Relaxed structures from a DFT study of an O vacancy in amorphous In-Ga-Zn oxide (In:Ga:Zn = 1:4:1)

They can include metastable forms and reference structures, such as a clean host or a free molecule. Learned potentials proposed many of the starting structures, and made any amorphous part.

A periodic cell (Ga48In12O101Zn12), relaxed in HSE06:
173
Lattice="13.0809 0 0 0 13.0809 0 0 0 13.0809" pbc="T T T"
O 9.352 1.708 0.148
O 4.369 8.416 0.141
Ga 1.24 11.02 0.233
O 2.152 12.611 0.59
O 12.913 1.827 0.696
O 9.308 8.568 0.662
O 1.412 7.151 0.79
O 3.33 3.716 1.068
Ga 4.859 4.73 1.119
O 4.649 11.223 1.204
O 9.291 5.1 1.336
O 7.831 12.795 1.329
O 6.381 3.866 1.506
O 12.471 5.726 1.514
O 11.846 8.421 1.466
Zn 6.531 11.305 1.462
Ga 11.329 12.1 1.498
In 6.624 1.756 1.608
O 12.994 11.489 1.576
O 1.89 9.936 1.689
Ga 4.93 7.948 1.787
O 6.748 8.212 1.825
Ga 9.865 1.979 1.947
Ga 10.931 5.008 2.188
O 4.497 6.194 2.219
Ga 0.29 7.296 2.24
Ga 10.247 9.062 2.179
Ga 1.904 0 2.327
O 10.524 0.371 2.434
Ga 12.86 2.303 2.423
O 11.186 3.169 2.425
Ga 3.476 10.513 2.393
O 10.315 10.848 2.422
O 3.263 1.272 2.521
Zn 7.825 4.51 2.568
Ga 2.815 3.024 2.676
O 8.313 2.463 2.786
Zn 8.935 12.128 2.885
Zn 0.337 10.171 2.989
O 1.067 3.417 3.085
O 0.426 0.689 3.215
O 4.292 9.038 3.184
O 6.035 0.844 3.334
O 7.217 10.732 3.296
Ga 7.403 8.875 3.38
O 3.039 11.993 3.449
O 1.728 6.316 3.587
O 9.193 8.513 3.566
Ga 3.486 5.773 3.744
O 0.13 8.357 3.738
Ga 4.362 0.261 3.84
O 10.753 5.691 3.897
O 3.707 3.939 4.011
O 7.756 5.702 4.03
Zn 7.454 1.709 4.514
Zn 9.271 6.841 4.468
Zn 0.757 4.595 4.588
O 0.054 11.216 4.651
O 8.461 12.7 4.674
Ga 0.026 13.049 4.883
O 6.377 3.309 5.024
O 6.606 8.542 5.021
Ga 7.06 11.489 5
O 4.405 6.524 5.143
Ga 1.1 7.535 5.11
In 4.484 8.639 5.248
O 3.927 1.277 5.316
O 12.252 3.537 5.27
O 5.405 12.17 5.275
O 11.505 0.657 5.476
Ga 7.4 4.745 5.512
Ga 10.924 4.737 5.467
Ga 4.658 2.945 5.601
O 2.492 8.59 5.747
Ga 9.768 0.337 5.785
O 8.737 1.812 6.032
O 0.968 5.908 5.986
O 1.033 0.796 6.199
O 9.176 4.451 6.171
Ga 0.246 10.342 6.245
O 8.986 7.418 6.363
O 7.808 10.529 6.444
Ga 7.628 8.664 6.574
Ga 4.909 0.219 6.683
O 0.171 8.553 6.701
O 3.788 4.113 6.79
Ga 4.613 5.755 6.795
O 11.493 5.935 6.759
In 12.573 2.187 6.879
O 6.456 5.467 6.922
O 4.747 9.704 7.047
O 1.636 11.23 7.031
O 5.356 1.905 7.271
Ga 9.224 2.998 7.366
O 11.923 10.715 7.409
O 9.732 12.573 7.435
Ga 0.143 5.594 7.639
Ga 3.337 10.736 7.612
Ga 10.187 6.807 7.662
Zn 2.055 8.222 7.663
O 3.668 12.52 7.736
O 0.605 3.8 7.809
Ga 1.744 13.018 7.753
Ga 8.184 11.674 7.88
O 6.804 12.86 7.939
O 10.865 2.729 8.069
O 4.069 6.902 8.082
O 6.969 8.112 8.206
Ga 11.387 12.197 8.22
O 12.481 0.577 8.301
In 2.558 3.414 8.306
Zn 12.153 9.038 8.356
Ga 6.67 1.545 8.469
O 7.89 2.921 8.59
In 7.419 6.128 8.626
O 1.552 6.616 8.646
O 2.15 1.495 8.748
O 10.392 8.333 8.678
O 9.404 5.68 8.914
In 5.029 8.682 8.964
O 2.831 9.58 8.991
O 12.284 6.149 9.237
O 8.579 10.654 9.329
O 1.576 12.224 9.702
In 11.255 1.451 9.846
Ga 3.176 6.315 9.761
O 0.314 9.026 9.833
O 3.203 4.458 9.951
Ga 9.435 9.114 10.011
O 10.993 12.309 10.021
O 6.195 1.805 10.245
O 6.487 5.238 10.155
Ga 0.479 7.205 10.21
Ga 1.502 10.433 10.343
Ga 1.646 0.878 10.434
Zn 7.177 3.474 10.417
O 5.406 10.125 10.35
In 10.896 5.399 10.513
O 4.622 7.301 10.549
O 0.04 1.724 10.855
In 7.246 10.71 10.936
O 8.04 8.707 11.112
O 2.022 6.838 11.193
O 10.763 9.59 11.235
Ga 11.46 11.293 11.443
Ga 6.022 0.537 11.534
Ga 5.72 6.222 11.499
O 7.705 12.718 11.517
O 4.697 12.387 11.633
O 2.761 1.7 11.656
Ga 9.872 2.653 11.69
O 8.547 3.957 11.703
O 9.819 6.519 11.825
O 12.472 6.778 11.773
O 0.137 11.055 11.806
O 11.362 3.832 11.879
In 3.06 3.72 11.964
O 2.437 10.054 11.967
Ga 12.942 2.836 12.304
O 1.049 4.257 12.344
In 4.55 10.377 12.288
O 4.659 5.044 12.402
In 11.025 8.044 12.63
Zn 2.581 8.068 12.612
Ga 8.614 5.503 12.741
O 7.086 6.613 12.721
Zn 3.682 0.444 12.909
O 6.809 10.162 12.938
O 10.518 12.11 12.867
Ga 8.881 12.99 12.9
Ga 0.478 5.861 12.976
Ga 7.616 8.459 13.042
O 5.492 1.409 13.068

A periodic cell (Ga48In12O101Zn12), relaxed in r2SCAN:
173
Lattice="13.0809 0 0 0 13.0809 0 0 0 13.0809" pbc="T T T"
O 5.464 1.369 0.036
Ga 1.261 10.984 0.198
O 9.066 1.998 0.585
O 9.369 8.393 0.61
O 2.169 12.572 0.564
O 12.96 1.781 0.765
O 1.741 7.027 0.804
O 3.394 3.67 0.971
Ga 4.959 4.654 1.034
O 4.705 11.138 1.14
O 9.45 5.21 1.189
O 7.908 12.887 1.224
Zn 6.602 11.418 1.285
O 6.538 3.858 1.377
O 12.592 5.835 1.494
Ga 11.327 12.183 1.492
In 6.779 1.736 1.576
O 11.891 8.777 1.6
O 1.872 9.879 1.61
O 13.024 11.583 1.592
Ga 5.006 7.958 1.685
O 6.793 8.384 1.767
O 4.66 6.17 2.104
Ga 10.167 9.177 2.13
Ga 11.048 5.121 2.191
Ga 9.872 2.065 2.276
Ga 3.463 10.491 2.308
O 10.186 10.969 2.333
Ga 1.819 12.993 2.314
Ga 0.772 7.015 2.358
O 10.599 0.444 2.537
O 3.196 1.206 2.514
Ga 12.87 2.278 2.487
O 11.26 3.27 2.468
Zn 7.938 4.56 2.464
Ga 2.823 2.971 2.551
Zn 0.158 9.971 2.785
Zn 8.874 12.275 2.875
O 8.341 2.606 3.09
O 1.119 3.377 3.134
O 4.233 8.966 3.082
O 0.413 0.675 3.281
O 6.02 0.899 3.31
O 7.209 10.895 3.276
Ga 7.389 9.042 3.351
O 3.03 11.937 3.409
O 9.164 8.595 3.533
Ga 3.654 5.735 3.602
O 1.865 6.072 3.569
O 0.316 8.198 3.688
Ga 4.362 0.233 3.817
O 3.919 3.889 3.754
O 10.739 5.736 3.915
O 7.776 5.654 3.993
Zn 9.211 6.903 4.412
Zn 7.452 1.679 4.625
Zn 0.814 4.527 4.645
O 13.006 11.082 4.554
O 8.376 12.894 4.709
Ga 12.966 12.909 4.839
O 4.476 6.536 5.006
O 6.594 8.61 4.956
Ga 6.989 11.61 5.003
In 4.463 8.642 5.155
O 3.972 1.327 5.313
O 6.4 3.186 5.276
O 12.213 3.516 5.325
Ga 1.027 7.546 5.255
O 5.298 12.217 5.261
Ga 4.57 3.052 5.35
O 11.429 0.597 5.467
Ga 7.435 4.694 5.489
Ga 10.912 4.775 5.492
O 2.509 8.49 5.831
Ga 9.703 0.361 5.936
O 0.898 5.874 5.983
O 0.947 0.575 6.209
Ga 0.195 10.326 6.191
O 8.894 1.933 6.287
O 9.179 4.536 6.253
O 9.009 7.603 6.269
O 3.646 4.192 6.504
Ga 7.571 8.781 6.542
O 7.644 10.662 6.489
Ga 4.872 0.329 6.735
Ga 4.564 5.772 6.665
O 0.094 8.547 6.69
In 12.737 2.137 6.828
O 6.407 5.529 6.776
O 11.479 5.917 6.849
O 1.671 11.12 6.92
O 4.788 9.667 6.966
Ga 3.374 10.67 7.495
O 11.981 10.783 7.453
O 9.517 12.453 7.495
O 6.644 0.185 7.629
Ga 9.159 3.175 7.608
Ga 10.12 6.91 7.572
O 4.757 2.039 7.696
O 0.776 3.703 7.72
Ga 0.176 5.476 7.695
Zn 1.981 8.248 7.739
O 3.662 12.461 7.719
Ga 1.784 12.864 7.731
O 4.111 6.816 8.058
O 6.94 8.144 8.149
Ga 7.829 11.783 8.063
O 11.968 0.79 8.193
In 2.863 3.139 8.175
Ga 11.2 12.187 8.213
Zn 12.133 9.115 8.424
Ga 6.379 1.828 8.522
O 7.566 3.26 8.519
In 7.241 6.114 8.544
O 1.544 6.583 8.63
O 1.896 1.401 8.683
O 10.423 8.329 8.738
O 9.251 5.862 8.828
O 10.523 3.197 8.881
In 4.999 8.662 8.919
O 2.861 9.578 8.946
O 12.343 5.877 9.366
O 1.468 12.142 9.632
Ga 3.182 6.195 9.681
O 3.274 4.339 9.832
O 0.382 8.915 9.787
In 11.197 1.406 9.989
O 10.979 12.22 10.03
In 10.667 4.968 10.167
O 6.47 5.362 10.229
Ga 0.456 7.076 10.226
O 5.475 10.107 10.267
Ga 1.525 10.36 10.322
Ga 1.593 0.792 10.413
O 6.22 1.919 10.366
Ga 9.703 8.301 10.423
Zn 7.17 3.601 10.512
O 4.498 7.324 10.518
In 7.425 10.758 10.494
O 13.048 1.555 10.945
O 8.074 8.782 10.992
O 2.031 6.624 11.204
O 9.612 1.412 11.274
O 10.856 9.48 11.338
Ga 5.675 6.384 11.543
O 10.005 6.702 11.494
Ga 11.451 11.235 11.479
O 4.602 12.43 11.543
O 7.612 12.671 11.528
Ga 6.002 0.518 11.553
O 2.717 1.651 11.596
O 8.699 4.289 11.58
O 11.373 3.668 11.84
O 0.153 10.969 11.791
In 3.118 3.674 11.864
O 12.655 6.873 11.899
O 2.505 9.985 11.91
In 4.673 10.399 12.177
Ga 12.98 2.756 12.348
Ga 9.738 2.942 12.274
O 1.091 4.163 12.333
O 4.702 5.051 12.344
Zn 2.739 8.006 12.451
Ga 8.76 5.859 12.641
Ga 8.965 0.153 12.657
O 7.147 6.778 12.669
In 11.328 8.075 12.827
O 6.898 10.29 12.755
O 10.571 12.223 12.844
Zn 3.673 0.442 12.918
Ga 0.73 5.858 12.89
Ga 7.646 8.631 12.984
O 4.552 8.318 13.053

A periodic cell (Ga48In12O101Zn12), relaxed in HSE06:
173
Lattice="13.0809 0 0 0 13.0809 0 0 0 13.0809" pbc="T T T"
O 5.461 1.346 0.051
Ga 1.232 11.022 0.213
O 9.094 1.99 0.564
O 9.351 8.36 0.591
O 2.148 12.602 0.603
O 12.945 1.815 0.73
O 1.716 7.029 0.809
O 3.385 3.673 0.979
Ga 4.952 4.65 1.04
O 4.7 11.142 1.127
O 9.457 5.211 1.197
O 7.894 12.902 1.212
Zn 6.599 11.417 1.266
O 6.516 3.841 1.408
O 12.6 5.791 1.509
O 12.939 11.495 1.534
Ga 11.273 12.138 1.466
In 6.764 1.728 1.585
O 11.847 8.717 1.619
O 1.874 9.921 1.618
Ga 4.997 7.961 1.682
O 6.78 8.382 1.763
O 4.655 6.171 2.103
Ga 10.13 9.144 2.12
Ga 11.048 5.095 2.205
Ga 9.882 2.041 2.257
Ga 3.475 10.496 2.304
O 10.116 10.936 2.284
Ga 0.777 6.962 2.374
Ga 1.908 13.026 2.359
O 10.585 0.411 2.514
Ga 12.884 2.26 2.457
O 11.267 3.242 2.48
Zn 7.941 4.542 2.47
O 3.244 1.234 2.567
Ga 2.834 2.988 2.57
Zn 0.148 9.944 2.769
Zn 8.85 12.269 2.866
O 8.353 2.587 3.066
O 4.236 8.973 3.086
O 0.423 0.639 3.239
O 1.124 3.331 3.155
O 6.048 0.9 3.325
O 7.19 10.888 3.285
Ga 7.364 9.039 3.35
O 3.09 11.947 3.419
O 1.874 6.006 3.549
O 9.132 8.574 3.523
Ga 3.666 5.736 3.611
O 0.335 8.169 3.678
O 3.934 3.895 3.771
Ga 4.408 0.24 3.858
O 10.736 5.713 3.926
O 7.783 5.631 4.007
Zn 9.209 6.894 4.415
O 13.017 11.079 4.548
Zn 7.481 1.688 4.625
Zn 0.808 4.522 4.649
O 8.387 12.879 4.71
Ga 12.963 12.906 4.814
O 4.468 6.541 5.021
O 6.576 8.614 4.96
Ga 7.002 11.607 5.01
In 4.447 8.64 5.155
O 4.004 1.336 5.343
O 6.415 3.187 5.294
Ga 0.992 7.568 5.279
O 5.327 12.236 5.288
O 11.431 0.58 5.436
Ga 4.589 3.059 5.359
O 12.215 3.522 5.36
Ga 7.441 4.695 5.511
Ga 10.912 4.777 5.514
O 2.499 8.482 5.825
Ga 9.717 0.347 5.926
O 0.876 5.89 5.978
O 0.936 0.567 6.198
Ga 0.209 10.349 6.191
O 8.916 1.92 6.282
O 9.182 4.522 6.269
O 9.002 7.609 6.276
O 3.679 4.187 6.528
Ga 7.557 8.778 6.54
O 7.638 10.654 6.496
Ga 4.57 5.78 6.679
O 0.085 8.575 6.684
Ga 4.89 0.336 6.765
In 12.774 2.142 6.827
O 6.41 5.529 6.794
O 11.473 5.928 6.861
O 1.696 11.13 6.899
O 4.769 9.649 6.967
Ga 3.381 10.673 7.507
O 12.016 10.818 7.463
O 9.522 12.429 7.475
Ga 9.162 3.154 7.609
Ga 10.123 6.933 7.576
O 6.647 0.183 7.66
O 4.756 2.03 7.74
O 0.798 3.714 7.71
Ga 0.181 5.481 7.7
Zn 2.016 8.236 7.735
O 3.671 12.46 7.723
Ga 1.802 12.866 7.714
O 4.083 6.828 8.056
O 6.919 8.137 8.142
Ga 7.836 11.778 8.065
O 11.91 0.837 8.16
In 2.878 3.147 8.188
Ga 11.202 12.21 8.203
Zn 12.143 9.139 8.418
O 7.579 3.225 8.525
In 7.252 6.129 8.547
Ga 6.378 1.817 8.555
O 1.535 6.591 8.634
O 1.891 1.412 8.652
O 10.437 8.342 8.744
O 9.252 5.895 8.836
O 10.504 3.217 8.898
In 4.993 8.658 8.926
O 2.858 9.585 8.947
O 12.349 5.88 9.373
O 1.475 12.159 9.614
Ga 3.171 6.203 9.692
O 3.256 4.347 9.843
O 0.378 8.93 9.795
In 11.192 1.427 9.978
O 11.005 12.244 10.017
In 10.668 4.984 10.155
O 6.479 5.341 10.202
Ga 0.452 7.093 10.229
O 5.47 10.09 10.275
Ga 1.517 10.38 10.329
Ga 1.583 0.811 10.382
O 6.231 1.916 10.392
Ga 9.72 8.316 10.428
Zn 7.201 3.594 10.505
O 4.524 7.296 10.509
In 7.409 10.757 10.49
O 13.046 1.587 10.909
O 8.095 8.806 10.986
O 2.028 6.659 11.198
O 9.61 1.423 11.253
O 10.867 9.493 11.351
Ga 5.688 6.339 11.522
O 10.011 6.71 11.487
Ga 11.456 11.253 11.465
O 4.606 12.423 11.539
O 7.607 12.665 11.526
Ga 6.002 0.513 11.567
O 2.709 1.661 11.571
O 8.703 4.3 11.598
O 11.369 3.681 11.816
O 0.162 11.015 11.771
In 3.111 3.675 11.868
O 12.652 6.89 11.908
O 2.493 10.012 11.913
In 4.66 10.396 12.175
Ga 12.977 2.781 12.316
Ga 9.745 2.946 12.257
O 1.095 4.181 12.321
O 4.714 5.022 12.344
Zn 2.705 8.034 12.474
Ga 8.959 0.166 12.642
Ga 8.778 5.874 12.65
O 7.15 6.777 12.641
O 6.884 10.278 12.747
In 11.324 8.086 12.827
O 10.547 12.224 12.815
Zn 3.654 0.431 12.884
Ga 0.71 5.862 12.898
Ga 7.637 8.628 12.964
O 4.515 8.344 13.07
